Relaxed point defects in Bi6MoO12 (R-3)

Each is one defect in a periodic cell, named by the atoms that it adds and removes. Nearby atoms may have rearranged, and its site needn't be the most stable one. Unless it was free, the lattice is the bulk crystal's, which may come from another functional.

One interstitial S atom (Bi24Mo4O48S, charge +2), loosely relaxed in r2SCAN:
77
Lattice="-5.2037 9.0131 0 5.2037 9.0131 0 0 6.0087 -12.4721" pbc="T T T"
Bi 0.737 9.778 -12.444
Bi -2.232 12.398 -12.356
Bi 1.449 13.83 -12.365
Mo -5.178 15.021 -12.429
O -1.29 10.492 -11.96
O -0.664 13.886 -12.014
O 1.858 11.71 -11.942
O -4.707 13.646 -11.35
O 3.693 15.536 -11.426
O -4.075 16.359 -11.381
O 1.787 17.482 -10.526
O -0.225 19.422 -10.502
O -0.964 16.806 -10.431
O 0.664 10.15 -9.886
O 1.23 13.612 -9.93
O -1.867 12.366 -9.832
Bi 2.151 11.699 -9.635
Mo 0.323 17.891 -9.559
Bi -1.486 10.27 -9.419
Bi -0.832 14.24 -9.371
Bi 1.512 7.82 -9.302
Bi 2.993 15.467 -9.304
Bi -4.456 12.854 -9.138
O 3.953 13.599 -8.898
O -3.32 14.704 -8.762
O -0.581 7.835 -8.734
O 1.361 18.966 -8.372
O 0.499 16.408 -8.303
O -1.342 18.434 -8.249
S 4.114 10.835 -7.591
O 1.177 11.815 -7.536
O -1.264 10.795 -7.242
O -0.665 13.691 -7.23
O 3.233 15.414 -6.759
O -4.641 13.162 -6.744
O 1.287 7.521 -6.545
Bi -0.807 8.209 -6.348
Bi 3.632 13.388 -6.28
Bi -2.932 14.534 -6.292
Bi -3.4 10.764 -6.221
Mo -0.01 12.093 -6.22
Bi 0.755 15.877 -6.162
O -0.509 19.451 -6.126
Bi 2.673 9.178 -5.829
O -3.187 8.661 -5.676
O -1.339 16.387 -5.594
O 0.48 10.563 -5.154
O 1.038 13.243 -5.198
O -1.674 12.38 -5.148
O -1.212 4.828 -4.197
O -0.526 7.484 -4.184
O 1.5 5.605 -4.142
O 3.213 9.315 -3.688
O -3.901 10.579 -3.749
O 0.63 16.251 -3.582
Bi -2.953 8.673 -3.213
Bi 4.527 11.351 -3.15
Bi -1.483 16.213 -3.157
Mo -0.033 6.034 -3.125
Bi 0.737 9.916 -2.956
Bi -2.301 12.476 -3.031
Bi 1.548 13.867 -2.983
O -1.295 10.579 -2.576
O 1.966 11.7 -2.64
O -0.649 13.893 -2.554
O 0.334 4.293 -2.138
O -1.641 6.266 -2.007
O 0.991 7.07 -1.966
O -0.528 1.761 -1.097
O 4.18 7.975 -1.086
O -3.662 8.906 -1.098
O 0.668 10.209 -0.598
O 1.315 13.542 -0.622
O -1.896 12.39 -0.464
Bi 2.422 11.598 -0.264
Bi -1.5 10.261 -0.096
Bi -0.725 14.14 -0.112

One interstitial S atom (Bi24Mo4O48S, charge +4), loosely relaxed in r2SCAN:
77
Lattice="-5.2037 9.0131 0 5.2037 9.0131 0 0 6.0087 -12.4721" pbc="T T T"
Bi 0.74 9.766 -12.451
Bi -2.249 12.361 -12.372
Bi 1.482 13.813 -12.362
O -1.28 10.49 -11.894
O 1.956 11.695 -11.915
O -0.64 13.826 -11.927
O 1.034 7.435 -11.408
O -4.694 13.733 -11.39
O 3.621 15.529 -11.427
O -1.07 16.67 -10.498
O 1.643 17.581 -10.451
O -0.437 19.361 -10.472
O 1.27 13.571 -9.906
O 0.649 10.216 -9.836
O -1.909 12.364 -9.81
Mo 0.07 17.751 -9.68
Bi 2.263 11.678 -9.641
Bi -0.806 14.168 -9.468
Bi -1.444 10.278 -9.418
Bi 1.445 7.846 -9.341
Bi 2.931 15.48 -9.296
Bi -4.425 13.002 -9.241
O 3.957 13.67 -8.929
O -0.627 7.853 -8.759
O -3.294 14.767 -8.821
O 0.419 16.583 -8.271
O -1.438 18.505 -8.179
O 0.836 19.236 -8.146
S -0.578 19.69 -7.696
O 1.49 11.576 -7.346
O -0.514 13.423 -7.323
O -1.195 10.724 -7.195
O -4.608 13.207 -6.786
O 3.199 15.382 -6.753
O 1.265 7.482 -6.558
Bi -0.84 8.195 -6.35
Mo 0.14 12.055 -6.257
Bi 3.662 13.359 -6.335
Bi -2.924 14.6 -6.312
O -0.547 19.546 -6.18
Bi 0.768 15.983 -6.072
Bi -3.177 10.952 -5.986
Bi 2.577 9.22 -5.884
O -3.139 8.731 -5.667
O -1.352 16.404 -5.607
O 1.065 13.184 -5.174
O 0.544 10.426 -5.112
O -1.568 12.269 -5.057
O -1.197 4.75 -4.216
O 1.495 5.597 -4.199
O -0.553 7.447 -4.159
O -3.835 10.636 -3.752
O 3.123 9.308 -3.726
O 0.621 16.298 -3.67
Mo -0.028 6.013 -3.153
Bi -2.946 8.681 -3.217
Bi 4.526 11.41 -3.15
Bi -1.516 16.241 -3.221
Bi 0.812 9.891 -2.972
Bi -2.259 12.508 -2.97
Bi 1.59 13.859 -2.954
O -1.271 10.566 -2.559
O 2.019 11.702 -2.576
O -0.623 13.933 -2.51
O 0.332 4.227 -2.169
O -1.65 6.199 -2.013
O 0.978 6.962 -1.94
O -3.741 9.003 -1.163
O -0.598 1.811 -1.074
O 4.137 8.012 -1.115
O 1.336 13.567 -0.603
O 0.653 10.192 -0.529
O -1.88 12.359 -0.472
Bi -1.529 10.21 -0.276
Bi 2.392 11.581 -0.242
Bi -0.738 14.146 -0.149
Mo 5.161 9.07 -0.004

One interstitial S atom (Bi24Mo4O48S, charge -1, atomic moments summing to 0.9 μB), loosely relaxed in r2SCAN:
77
Lattice="-5.2037 9.0131 0 5.2037 9.0131 0 0 6.0087 -12.4721" pbc="T T T"
Bi 0.732 9.736 -12.381
Bi -2.171 12.451 -12.342
O -1.347 10.441 -11.98
O 1.521 11.759 -11.816
O -4.549 13.542 -11.524
O 3.702 15.409 -11.496
O -4.065 16.24 -11.439
O -0.264 19.112 -10.613
O -0.904 16.546 -10.381
O 1.195 14.17 -10.339
O 1.885 17.479 -10.347
O -1.505 12.59 -10.069
O 0.5 9.873 -9.995
Bi 1.182 11.916 -9.572
Bi -1.723 10.162 -9.42
Bi -4.204 13.133 -9.35
Bi -0.706 14.568 -9.296
Bi 3.028 15.443 -9.316
Mo 0.032 17.949 -9.298
Bi 1.261 7.714 -9.172
S 3.651 12.473 -9.233
O 0.003 5.982 -9.128
O -2.757 14.786 -8.696
O -0.978 8.262 -8.58
O 0.571 16.25 -8.26
O 1.204 19 -8.293
O -1.387 18.19 -8.234
O -1.234 10.914 -7.292
O -0.255 13.571 -7.326
O 1.434 11.425 -7.15
O -4.575 13.203 -6.867
O 1.181 7.433 -6.715
O 3.285 15.298 -6.734
Bi -0.867 8.16 -6.285
Bi 3.711 13.137 -6.333
Bi -2.924 14.576 -6.252
Mo -0.019 11.953 -6.179
Bi 2.932 9.37 -6.067
Bi -3.666 10.788 -6.147
Bi 0.834 15.759 -6.109
O -3.311 8.648 -5.771
O 4.533 10.841 -5.765
O -1.241 16.487 -5.727
O -1.725 12.366 -5.165
O 0.3 10.443 -5.028
O 0.913 13.143 -5.038
O -1.127 4.536 -4.214
O 1.559 5.389 -4.194
O -0.51 7.239 -4.22
O 3.21 9.332 -3.727
O -3.883 10.561 -3.749
O 0.659 16.244 -3.599
Bi -2.921 8.66 -3.23
Bi 4.428 11.286 -3.242
Bi -1.474 16.254 -3.219
Mo -0.022 5.873 -3.099
Bi -2.356 12.486 -3.054
Bi 0.754 9.873 -2.956
Bi 1.476 13.775 -2.956
O 1.916 11.653 -2.68
O -1.285 10.544 -2.508
O -0.688 13.916 -2.48
O 0.436 4.185 -2.13
O 1.127 6.891 -2.102
O -1.552 6.094 -2.038
O -3.519 8.823 -1.168
O -0.961 16.873 -1.164
O -0.419 1.574 -1.109
O 0.652 10.241 -0.533
O 1.204 13.453 -0.546
O -2.012 12.432 -0.417
Bi -1.54 10.231 -0.128
Bi -0.785 14.157 -0.076
Bi 1.479 7.877 -0.035
O -0.663 7.966 -0.022
Mo -5.163 9.069 -0.049
Bi 2.315 11.598 -0.024

One interstitial S atom (Bi24Mo4O48S, charge +1, atomic moments summing to 0.8 μB), loosely relaxed in r2SCAN:
77
Lattice="-5.2037 9.0131 0 5.2037 9.0131 0 0 6.0087 -12.4721" pbc="T T T"
Bi 1.453 13.679 -12.359
Bi -2.328 12.446 -12.302
Bi 0.825 9.683 -12.149
O -0.666 13.885 -11.998
O 1.868 11.599 -11.91
O -1.269 10.486 -11.791
O -4.069 16.129 -11.451
O 3.66 15.23 -11.426
O 0.525 22.449 -11.402
O -1.186 16.754 -10.42
O 1.524 17.705 -10.403
O -0.59 19.455 -10.441
O 1.253 13.479 -9.958
O -1.947 12.386 -9.883
O 0.623 10.163 -9.751
Bi -1.531 10.31 -9.514
Bi 2.278 11.603 -9.393
Bi -0.786 14.275 -9.406
Bi 2.831 15.342 -9.368
Bi 1.558 7.7 -9.296
Mo -0.056 18.01 -9.327
Bi -4.461 12.832 -9.244
O -0.684 7.725 -9.046
O -3.236 14.611 -8.855
O 3.879 13.484 -8.843
O 0.394 16.41 -8.368
O -1.642 18.293 -8.238
O 0.969 19.155 -8.228
O -0.922 11.062 -7.328
O 1.654 11.945 -7.296
O -0.482 13.799 -7.257
O 1.132 7.454 -6.975
O 3.135 15.386 -6.915
Bi -0.948 8.217 -6.843
O -4.607 13.173 -6.827
Bi 3.59 13.262 -6.336
Bi -3.007 14.584 -6.332
Mo -0.006 12.164 -6.208
Bi 0.689 15.832 -6.165
Bi 2.832 9.396 -6.13
Bi -3.807 10.784 -6.122
O -3.281 8.708 -5.757
O 4.478 10.818 -5.739
O -1.422 16.525 -5.69
O -1.516 12.593 -5.155
O 1.212 13.564 -5.192
O 0.595 10.948 -4.986
S -0.379 7.489 -4.359
O 0.956 8.256 -4.423
O -1.127 4.758 -4.083
O 1.49 5.379 -4.121
O -3.952 10.508 -3.688
O 0.555 16.257 -3.693
O 3.268 9.37 -3.569
Bi -3.006 8.659 -3.259
Bi 4.398 11.158 -3.171
Bi -1.591 16.264 -3.248
Bi 1.545 13.949 -3.06
Bi -2.228 12.419 -3.011
Bi 0.873 10.095 -2.873
Mo 0.074 5.559 -2.831
O -1.302 10.456 -2.711
O 2.066 11.872 -2.533
O -0.588 13.788 -2.525
O 1.107 6.883 -1.979
O 0.546 4.065 -1.907
O -1.449 6.088 -1.883
O -0.451 1.45 -1.082
O 4.155 7.762 -1.127
O -3.608 8.565 -1.128
O 0.597 10.326 -0.493
O -1.993 12.335 -0.508
O 1.277 13.555 -0.365
Bi -0.803 14.162 -0.103
Bi -1.56 10.2 -0.046
Bi 2.263 11.674 -0.012
Mo -0.023 17.943 -0.044

One interstitial S atom (Bi24Mo4O48S, charge +3, atomic moments summing to 0.8 μB), loosely relaxed in r2SCAN:
77
Lattice="-5.2037 9.0131 0 5.2037 9.0131 0 0 6.0087 -12.4721" pbc="T T T"
Mo 0.003 6.036 -12.465
Bi 0.748 9.771 -12.44
Bi -2.236 12.4 -12.36
Bi 1.459 13.83 -12.369
O -0.652 13.876 -11.999
O -1.28 10.507 -11.933
O 1.884 11.712 -11.928
O -4.685 13.685 -11.374
O 3.683 15.528 -11.427
O -4.099 16.404 -11.387
O 1.768 17.509 -10.513
O -0.262 19.457 -10.483
O -0.993 16.85 -10.407
O 0.652 10.169 -9.864
O 1.23 13.594 -9.924
O -1.876 12.382 -9.837
Bi 2.182 11.694 -9.648
Mo 0.304 17.893 -9.58
Bi -1.491 10.279 -9.435
Bi -0.828 14.239 -9.394
Bi 1.484 7.824 -9.325
Bi 2.97 15.455 -9.313
Bi -4.427 12.915 -9.216
O 3.956 13.615 -8.926
O -3.3 14.727 -8.793
O -0.603 7.83 -8.736
O 0.484 16.494 -8.273
O 1.264 19.061 -8.35
O -1.42 18.507 -8.209
S -0.917 19.815 -7.603
O 1.328 11.683 -7.434
O -0.594 13.568 -7.277
O -1.234 10.765 -7.239
O -4.653 13.159 -6.774
O 3.202 15.395 -6.761
O 1.244 7.456 -6.506
Bi -0.841 8.195 -6.372
Bi 3.627 13.388 -6.299
Bi -2.941 14.528 -6.281
Bi -3.285 10.824 -6.193
Mo 0.054 12.078 -6.223
Bi 0.749 15.928 -6.122
O -0.543 19.499 -6.143
Bi 2.565 9.142 -5.825
O -3.163 8.69 -5.685
O -1.364 16.375 -5.616
O 1.041 13.222 -5.18
O 0.478 10.517 -5.122
O -1.653 12.323 -5.137
O -1.191 4.761 -4.209
O 1.504 5.576 -4.163
O -0.545 7.443 -4.181
O -3.877 10.613 -3.76
O 3.079 9.258 -3.702
O 0.61 16.297 -3.63
Bi -2.96 8.697 -3.21
Bi -1.512 16.202 -3.184
Mo -0.034 6.032 -3.141
Bi 4.552 11.406 -3.141
Bi -2.291 12.479 -3.017
Bi 1.556 13.862 -2.966
Bi 0.754 9.908 -2.938
O 1.966 11.705 -2.619
O -1.311 10.565 -2.523
O -0.628 13.894 -2.55
O 0.335 4.218 -2.162
O -1.608 6.215 -2.005
O 1.004 6.999 -1.959
O -0.532 1.764 -1.082
O 4.185 7.992 -1.112
O -3.659 8.953 -1.111
O 0.665 10.219 -0.555
O 1.322 13.553 -0.608
O -1.9 12.4 -0.452
Bi 2.415 11.597 -0.271
Bi -1.514 10.266 -0.121
Bi -0.723 14.149 -0.114

One interstitial P atom (Bi24Mo4O48P, charge -3), loosely relaxed in r2SCAN:
77
Lattice="-5.2037 9.0131 0 5.2037 9.0131 0 0 6.0087 -12.4721" pbc="T T T"
Bi 0.778 9.806 -12.423
Bi -2.235 12.462 -12.357
Bi 1.533 13.749 -12.397
Mo 5.184 14.993 -12.382
O -1.228 10.556 -12.019
O 1.929 11.612 -12.015
O -0.63 13.903 -12.027
O 3.414 15.502 -11.817
O -3.737 16.176 -11.618
O 0.442 22.258 -11.621
O -0.409 19.555 -10.455
O -1.169 16.902 -10.428
O 1.532 17.5 -10.43
P -0.155 6.211 -9.921
O -1.85 12.537 -9.927
O 1.326 13.327 -9.875
O 0.499 9.966 -9.776
Bi -1.605 10.305 -9.446
Bi 2.263 11.469 -9.421
Bi -0.683 14.25 -9.424
Bi 1.742 7.839 -9.325
Mo 0 18.056 -9.33
Bi -4.435 12.926 -9.199
Bi 2.664 15.538 -9.093
O 3.811 12.878 -8.555
O -2.77 14.792 -8.623
O -1.506 8.314 -8.434
O 1.108 19.19 -8.294
O 0.364 16.566 -8.197
O -1.554 18.435 -8.24
O -1.137 10.896 -7.318
O 1.565 11.615 -7.288
O -0.407 13.595 -7.288
O 1.194 7.548 -6.907
O -4.557 13.277 -6.815
O 3.289 15.282 -6.824
Bi -0.876 8.256 -6.363
Bi 3.667 13.117 -6.38
Bi -2.894 14.691 -6.37
Bi -3.676 10.755 -6.161
Mo -0.013 12.018 -6.195
Bi 2.912 9.459 -6.146
Bi 0.716 15.831 -6.079
O -3.295 8.644 -5.798
O 4.578 10.836 -5.797
O -1.316 16.555 -5.758
O 0.459 10.512 -5.15
O -1.57 12.367 -5.152
O 1.07 13.197 -5.119
O -1.06 4.86 -4.131
O 1.589 5.675 -4.145
O -0.422 7.537 -4.118
O -3.92 10.463 -3.721
O 0.625 16.197 -3.705
O 3.331 9.376 -3.626
Mo 0.002 6.005 -3.158
Bi -2.933 8.57 -3.157
Bi 4.484 11.184 -3.146
Bi -1.554 16.263 -3.142
Bi 0.789 9.793 -2.958
Bi -2.269 12.429 -2.981
Bi 1.518 13.765 -2.973
O -0.638 13.858 -2.659
O -1.276 10.487 -2.64
O 1.97 11.659 -2.647
O 0.554 4.44 -2.028
O -1.483 6.379 -1.977
O 1.21 7.259 -2.041
O -0.319 1.591 -1.112
O 4.132 7.756 -1.105
O -3.585 8.6 -1.13
O 0.742 10.147 -0.628
O -1.924 12.344 -0.603
O 1.236 13.481 -0.586
Bi -1.577 10.227 -0.095
Bi 2.312 11.54 -0.092
Bi -0.745 14.249 -0.088

One interstitial P atom (Bi24Mo4O48P, charge -1), loosely relaxed in r2SCAN:
77
Lattice="-5.2037 9.0131 0 5.2037 9.0131 0 0 6.0087 -12.4721" pbc="T T T"
Bi 0.815 9.744 -12.423
Bi -2.146 12.399 -12.321
Bi 1.561 13.73 -12.314
O -0.561 13.88 -12.078
O -1.241 10.441 -12.043
O 1.857 11.602 -11.916
O -3.749 15.973 -11.666
O 0.65 22.386 -11.659
O 4.085 15.391 -11.393
O -1.098 17.004 -10.533
O 1.477 17.782 -10.505
O -0.644 19.741 -10.392
O -1.843 12.471 -10.016
P -0.525 6.323 -9.929
O 1.25 13.459 -9.89
O 0.487 9.868 -9.655
Bi 1.635 7.818 -9.356
Bi -1.661 10.199 -9.395
Bi 2.195 11.502 -9.395
Bi -0.822 14.25 -9.447
Mo -0.041 18.088 -9.401
Bi -4.551 12.999 -9.323
O -3.049 14.648 -8.726
Bi 2.576 15.217 -8.565
O 3.636 13.052 -8.424
O 1.055 19.309 -8.367
O -1.722 8.291 -8.293
O -1.715 18.507 -8.289
O 0.228 16.717 -8.238
O -1.203 10.931 -7.293
O 1.379 11.767 -7.273
O -0.635 13.723 -7.299
O 1.202 7.671 -7.082
O -4.547 13.105 -6.768
O -1.594 6.229 -6.562
Bi -0.803 8.276 -6.384
Bi -2.881 14.543 -6.399
Bi -3.696 10.786 -6.279
Bi 2.861 9.406 -6.222
Mo -0.114 12.066 -6.199
Bi 3.756 13.051 -6.214
Bi 0.634 15.828 -6.028
O -3.303 8.631 -5.809
O 4.56 10.76 -5.772
O -1.394 16.53 -5.747
O -1.774 12.526 -5.274
O 0.905 13.386 -5.115
O 0.309 10.714 -5.036
O -0.831 4.772 -4.097
O 1.827 5.566 -4.067
O -0.156 7.457 -4.143
O 0.69 16.19 -3.758
O -3.898 10.444 -3.717
O 3.255 9.366 -3.606
Bi -2.818 8.602 -3.501
Bi 4.481 11.12 -3.235
Bi -1.639 16.228 -3.181
Mo 0.145 5.982 -3.129
Bi -2.335 12.479 -3.045
Bi 1.432 13.821 -3.014
Bi 0.81 9.847 -2.935
O -1.281 10.448 -2.588
O 1.918 11.715 -2.628
O -0.665 13.888 -2.605
O 0.756 4.302 -2.008
O 1.424 7.169 -1.99
O -1.193 6.284 -1.923
O -3.363 8.476 -1.345
O -0.236 1.462 -1.193
O -0.964 16.868 -1.172
O 0.728 10.171 -0.593
O -1.914 12.357 -0.549
O 1.194 13.459 -0.508
Mo -4.836 8.87 -0.321
Bi -1.469 10.227 -0.185
Bi 2.273 11.663 -0.103
Bi -0.827 14.195 -0.048

One interstitial P atom (Bi24Mo4O48P, charge +1), loosely relaxed in r2SCAN:
77
Lattice="-5.2037 9.0131 0 5.2037 9.0131 0 0 6.0087 -12.4721" pbc="T T T"
Bi 0.758 9.832 -12.47
Bi -2.237 12.403 -12.324
Bi 1.558 13.791 -12.299
O -1.263 10.514 -11.958
O -0.592 13.831 -11.953
O 1.903 11.645 -11.93
O -4.133 16.403 -11.541
O 3.652 15.542 -11.444
O -4.606 13.786 -11.339
O -0.71 19.117 -10.61
O -1.287 16.494 -10.368
O 1.422 17.506 -10.415
P -0.31 22.118 -10.26
O 0.74 10.101 -9.921
O -1.777 12.354 -9.936
O 1.513 13.544 -9.88
Bi -1.347 10.148 -9.475
Bi 2.318 11.536 -9.522
Bi -0.647 14.299 -9.443
Mo -0.108 17.911 -9.384
Bi 1.619 7.683 -9.265
Bi 2.877 15.638 -9.268
O 4.438 14.109 -9.113
O -0.697 8.023 -8.763
O -2.906 14.616 -8.654
Bi -3.576 12.525 -8.592
O -1.837 18.128 -8.354
O 0.358 16.297 -8.268
O 0.725 19.013 -8.212
O -1.065 10.727 -7.355
O 1.506 11.59 -7.37
O -0.465 13.491 -7.264
O 3.2 15.416 -6.855
O 1.277 7.534 -6.77
O 0.596 4.383 -6.633
Bi -0.788 8.233 -6.352
Mo 0.02 11.979 -6.276
Bi 3.687 13.349 -6.285
Bi 2.852 9.436 -6.185
Bi -2.891 14.713 -6.199
Bi 0.736 15.792 -6.154
Bi -3.741 10.683 -5.988
O -3.323 8.588 -5.725
O 4.483 10.929 -5.743
O -1.272 16.58 -5.641
O 0.531 10.377 -5.173
O -1.595 12.186 -5.18
O 1.07 13.089 -5.127
O -1.273 4.771 -4.216
O 1.481 5.708 -4.15
O -0.558 7.475 -4.195
O -3.986 10.484 -3.726
O 3.251 9.402 -3.632
O 0.631 16.162 -3.581
Bi 4.337 11.327 -3.369
Bi -2.93 8.558 -3.202
Bi -1.489 16.34 -3.183
Mo -0.021 6.068 -3.053
Bi 0.773 9.829 -3.056
Bi -2.27 12.366 -3.079
Bi 1.51 13.785 -3.037
O -1.285 10.488 -2.645
O 1.913 11.652 -2.574
O -0.666 13.787 -2.604
O 0.336 4.426 -2.119
O -1.639 6.388 -2.016
O 1.018 7.122 -1.959
O -0.559 1.748 -1.163
O -3.718 8.828 -1.156
O 4.112 7.975 -1.066
O -1.997 12.282 -0.573
O 0.601 10.175 -0.494
O 1.224 13.502 -0.473
Mo -0.067 0.311 -0.161
Bi -0.862 14.083 -0.198
Bi -1.554 10.16 -0.09
Bi 2.193 11.598 -0.118

One interstitial P atom (Bi24Mo4O48P, charge +3), loosely relaxed in r2SCAN:
77
Lattice="-5.2037 9.0131 0 5.2037 9.0131 0 0 6.0087 -12.4721" pbc="T T T"
Mo -0.007 6.041 -12.443
Bi 0.748 9.805 -12.441
Bi -2.251 12.387 -12.378
Bi 1.477 13.806 -12.381
O -0.65 13.843 -11.97
O -1.281 10.507 -11.926
O 1.92 11.683 -11.944
O 1.063 7.343 -11.412
O 3.633 15.535 -11.44
O 0.468 22.681 -11.373
O -1.09 16.688 -10.473
O 1.614 17.596 -10.457
O -0.472 19.365 -10.47
O 1.266 13.573 -9.891
O 0.652 10.218 -9.839
O -1.891 12.367 -9.82
Bi 2.262 11.681 -9.587
Mo 0.06 17.767 -9.637
Bi -1.444 10.285 -9.409
Bi -0.805 14.178 -9.426
Bi 1.464 7.816 -9.307
Bi 2.939 15.51 -9.313
Bi -4.451 12.948 -9.198
O 3.968 13.721 -8.896
O -0.625 7.865 -8.792
O -3.283 14.73 -8.822
O 0.433 16.521 -8.282
O -1.513 18.446 -8.159
O 0.826 19.196 -8.161
P -0.634 19.711 -7.716
O 1.43 11.648 -7.372
O -0.542 13.526 -7.286
O -1.22 10.791 -7.213
O -4.577 13.2 -6.765
O 3.226 15.396 -6.757
O 1.297 7.487 -6.654
Bi 3.694 13.339 -6.385
Bi -0.801 8.183 -6.326
Bi -2.896 14.582 -6.31
Mo 0.091 12.061 -6.234
Bi 0.793 15.915 -6.1
O -0.586 19.563 -6.126
Bi -3.273 10.872 -6.004
Bi 2.702 9.203 -5.899
O -3.133 8.683 -5.661
O -1.318 16.418 -5.613
O 1.013 13.245 -5.164
O 0.482 10.541 -5.096
O -1.654 12.321 -5.094
O -1.155 4.858 -4.249
O 1.529 5.634 -4.184
O -0.5 7.539 -4.164
O 3.308 9.353 -3.687
O -3.864 10.575 -3.737
O 0.659 16.213 -3.646
Bi -2.917 8.617 -3.212
Bi 4.48 11.281 -3.18
Bi -1.474 16.236 -3.166
Mo -0.017 6.006 -3.15
Bi 0.777 9.87 -2.971
Bi -2.282 12.492 -2.996
Bi 1.571 13.847 -2.967
O -1.27 10.549 -2.567
O 2.02 11.677 -2.589
O -0.641 13.909 -2.534
O 0.36 4.362 -2.116
O -1.657 6.29 -2.033
O 0.999 7.089 -1.984
O -0.583 1.764 -1.114
O 4.157 7.959 -1.098
O -3.706 8.92 -1.138
O 0.651 10.182 -0.571
O 1.311 13.541 -0.604
O -1.895 12.352 -0.479
Bi 2.392 11.578 -0.252
Bi -1.539 10.203 -0.25
Bi -0.751 14.133 -0.128

One interstitial P atom (Bi24Mo4O48P, charge +5), loosely relaxed in r2SCAN:
77
Lattice="-5.2037 9.0131 0 5.2037 9.0131 0 0 6.0087 -12.4721" pbc="T T T"
Bi 1.484 13.765 -12.399
Bi 0.777 9.742 -12.178
Bi -2.357 12.462 -12.126
O -1.302 10.57 -11.901
O -0.674 13.853 -11.934
O 1.958 11.675 -11.849
O 3.466 15.43 -11.441
O 1.004 7.398 -11.343
O 0.403 22.762 -11.305
O -0.468 19.338 -10.545
O -1.21 16.665 -10.405
O 1.566 17.446 -10.428
O 1.375 13.664 -9.964
O -1.995 12.433 -9.861
O 0.65 10.237 -9.842
Bi -1.564 10.319 -9.552
Bi 2.272 11.693 -9.561
Bi -0.713 14.373 -9.522
Bi 2.875 15.529 -9.387
Bi 1.527 7.776 -9.322
Mo 0.005 18.034 -9.341
Bi -4.445 12.893 -9.233
O -0.671 7.991 -8.692
O -3.292 14.685 -8.732
O 3.957 13.6 -8.632
O 0.478 16.319 -8.34
O -1.484 18.273 -8.258
O 1.091 19.106 -8.33
O -1.216 10.889 -7.382
O 1.455 11.85 -7.365
O -0.598 13.636 -7.31
O -4.354 12.939 -6.844
Bi -0.954 8.843 -6.616
Bi -2.565 14.292 -6.468
Bi 3.873 13.167 -6.382
O -0.65 6.262 -6.235
Mo 0.081 12.101 -6.219
Bi 0.833 15.834 -6.247
Bi 3.035 9.423 -6.108
Bi -3.709 10.827 -6.116
O 1.302 7.67 -5.955
O -3.081 8.551 -5.9
O 4.522 10.993 -5.806
O -1.116 16.545 -5.784
O -1.785 12.498 -5.264
P 0.343 6.774 -5.175
O 0.287 10.551 -5.216
O 0.918 13.201 -5.087
O 1.153 5.684 -4.434
O -0.452 7.522 -4.095
O -1.231 4.776 -3.962
O 3.338 9.354 -3.74
O -3.986 10.461 -3.741
O 0.649 16.232 -3.657
Bi -1.453 16.271 -3.294
Bi -2.976 8.647 -3.198
Bi 4.376 11.191 -3.145
Bi 0.756 9.896 -2.963
Bi -2.27 12.405 -3.034
Bi 1.478 13.8 -2.888
Mo -0.235 5.745 -2.692
O -1.282 10.557 -2.711
O 1.937 11.669 -2.71
O -0.701 13.86 -2.578
O 1.05 6.898 -2.01
O 0.377 4.254 -1.943
O -1.69 6.311 -1.84
O 4.089 7.916 -1.139
O -3.74 8.782 -1.092
O -0.557 1.635 -1.013
O 0.609 10.172 -0.622
O 1.23 13.484 -0.563
O -1.986 12.349 -0.534
Bi -0.829 14.134 -0.173
Mo 5.124 9.021 -0.076
Bi -1.537 10.239 -0.051
Bi 2.254 11.558 -0.051

One interstitial P atom (Bi24Mo4O48P, charge -2, atomic moments summing to 0.9 μB), loosely relaxed in r2SCAN:
77
Lattice="-5.2037 9.0131 0 5.2037 9.0131 0 0 6.0087 -12.4721" pbc="T T T"
Bi -2.295 12.449 -12.391
Bi 1.566 13.872 -12.306
O -0.604 13.874 -11.984
O -1.118 10.633 -11.939
O 1.803 11.696 -11.936
O -4.105 16.293 -11.616
O 3.511 15.69 -11.508
O -4.636 13.702 -11.361
O -0.761 19.109 -10.539
O -1.289 16.399 -10.368
O 1.326 17.468 -10.409
O 1.185 9.602 -10.278
P -0.407 22.172 -10.243
O -2.125 12.439 -10.145
O 1.587 13.93 -10.028
Bi -0.95 10.519 -9.553
Bi 1.913 11.64 -9.53
Bi -0.697 14.317 -9.433
Bi 2.865 15.805 -9.366
Mo -0.199 17.872 -9.36
Bi 1.53 7.636 -9.326
O 4.467 14.282 -9.186
O -0.601 8.151 -8.692
Bi -3.674 12.433 -8.632
O -2.874 14.463 -8.533
O 0.307 16.165 -8.293
O -1.907 17.972 -8.319
O 0.64 18.882 -8.145
O -1.074 10.81 -7.174
O 1.543 11.456 -7.179
O -0.333 13.474 -7.231
O 3.214 15.42 -6.832
O 1.268 7.489 -6.702
O 0.586 4.34 -6.607
Bi -0.795 8.219 -6.404
Bi 3.658 13.338 -6.309
Bi 2.823 9.399 -6.181
Mo 0.019 11.952 -6.185
Bi -2.885 14.659 -6.21
Bi 0.745 15.73 -6.175
Bi -3.787 10.658 -5.985
O 4.467 10.863 -5.812
O 1.839 17.59 -5.796
O -1.253 16.541 -5.611
O -1.571 12.309 -5.07
O 1.107 13.187 -5.064
O 0.535 10.443 -5.019
O -1.324 4.778 -4.264
O -0.469 7.433 -4.271
O 1.561 5.621 -4.121
O -3.985 10.481 -3.739
O 3.235 9.369 -3.59
O 0.657 16.146 -3.574
Bi 4.333 11.326 -3.309
Bi -2.901 8.56 -3.219
Bi -1.485 16.294 -3.214
Mo 0.005 6.066 -3.085
Bi 0.814 9.834 -2.963
Bi -2.272 12.4 -3.027
Bi 1.532 13.811 -3.029
O -1.268 10.501 -2.598
O 1.935 11.67 -2.514
O -0.664 13.81 -2.537
O 0.246 4.397 -2.219
O -1.618 6.439 -2.119
O 1.047 7.107 -2.01
O -0.622 1.763 -1.206
O -3.606 8.784 -1.222
O 4.139 7.883 -1.053
O 0.644 10.212 -0.479
O -1.951 12.297 -0.505
O 1.229 13.592 -0.351
Mo -0.069 0.238 -0.184
Bi -1.553 10.13 -0.113
Bi -0.864 14.127 -0.103
Bi 0.835 3.748 -0.037
Bi 2.248 11.629 -0.037
